Relaxed crystal structures

CeNiP2 (Pmm2), relaxed in r2SCAN:
{"group": "Pmm2", "cell": {"a": 3.875, "b": 3.871, "c": 13.68}, "sites": [["Ce", "1a", 0, 0, 0], ["Ce", "1a", 0, 0, 0.3174], ["Ce", "1d", 0.5, 0.5, 0.6392], ["Ni", "1b", 0, 0.5, 0.4845], ["Ni", "1b", 0, 0.5, 0.8157], ["Ni", "1c", 0.5, 0, 0.8168], ["P", "1a", 0, 0, 0.5653], ["P", "1a", 0, 0, 0.733], ["P", "1b", 0, 0.5, 0.1572], ["P", "1c", 0.5, 0, 0.1573], ["P", "1d", 0.5, 0.5, 0.4004], ["P", "1d", 0.5, 0.5, 0.9047]]}

CeNi5P3 (Cmcm), relaxed in r2SCAN:
{"group": "Cmcm", "cell": {"a": 3.592, "b": 11.589, "c": 11.366}, "sites": [["Ce", "4c", 0, 0.8412, 0.25], ["Ni", "8f", 0, 0.5524, 0.145], ["Ni", "8f", 0, 0.1986, 0.0687], ["Ni", "4a", 0, 0, 0], ["P", "4c", 0, 0.119, 0.25], ["P", "8f", 0, 0.3818, 0.0407]]}

CeNiPd4As3 (Cmcm), relaxed in r2SCAN:
{"group": "Cmcm", "cell": {"a": 3.747, "b": 12.868, "c": 12.982}, "sites": [["Ce", "4c", 0, 0.8541, 0.25], ["Pd", "8f", 0, 0.5525, 0.1463], ["Pd", "8f", 0, 0.2052, 0.0733], ["Ni", "4a", 0, 0, 0], ["As", "4c", 0, 0.1327, 0.25], ["As", "8f", 0, 0.3891, 0.045]]}

CeMg8Ni (P4/m), relaxed in r2SCAN:
{"group": "P4/m", "cell": {"a": 8.452, "c": 3.068}, "sites": [["Ce", "1a", 0, 0, 0], ["Ni", "1d", 0.5, 0.5, 0.5], ["Mg", "4j", 0.265, 0.3858, 0], ["Mg", "4k", 0.3417, 0.0761, 0.5]]}

CeMg4NiAg4 (P4/m), relaxed in r2SCAN:
{"group": "P4/m", "cell": {"a": 7.924, "c": 2.999}, "sites": [["Ce", "1a", 0, 0, 0], ["Ni", "1d", 0.5, 0.5, 0.5], ["Mg", "4j", 0.2466, 0.3798, 0], ["Ag", "4k", 0.3483, 0.0876, 0.5]]}

Ce2Mg15Ni2 (Cmmm), relaxed in r2SCAN:
{"group": "Cmmm", "cell": {"a": 16.12, "b": 14.672, "c": 3.612}, "sites": [["Ce", "4i", 0, 0.1224, 0], ["Ni", "4h", 0.0778, 0, 0.5], ["Mg", "4g", 0.1931, 0, 0], ["Mg", "4h", 0.3469, 0, 0.5], ["Mg", "4j", 0, 0.3273, 0.5], ["Mg", "2b", 0.5, 0, 0], ["Mg", "8q", 0.1795, 0.1624, 0.5], ["Mg", "8p", 0.1587, 0.3289, 0]]}

CeMg8Ni (Immm), relaxed in r2SCAN:
{"group": "Immm", "cell": {"a": 10.083, "b": 24.535, "c": 3.693}, "sites": [["Ce", "4g", 0, 0.0705, 0], ["Ni", "4f", 0.3715, 0.5, 0], ["Mg", "4e", 0.3221, 0, 0], ["Mg", "8n", 0.2353, 0.4003, 0], ["Mg", "4h", 0, 0.3919, 0.5], ["Mg", "4h", 0, 0.1901, 0.5], ["Mg", "8n", 0.248, 0.1992, 0], ["Mg", "4g", 0, 0.292, 0]]}

CeMg7NiIn (Immm), relaxed in r2SCAN:
{"group": "Immm", "cell": {"a": 9.409, "b": 23.388, "c": 4.158}, "sites": [["Ce", "4g", 0, 0.071, 0], ["Ni", "4f", 0.3682, 0.5, 0], ["In", "4e", 0.3244, 0, 0], ["Mg", "8n", 0.2293, 0.3998, 0], ["Mg", "4h", 0, 0.3905, 0.5], ["Mg", "4h", 0, 0.1934, 0.5], ["Mg", "8n", 0.2478, 0.2003, 0], ["Mg", "4g", 0, 0.2934, 0]]}
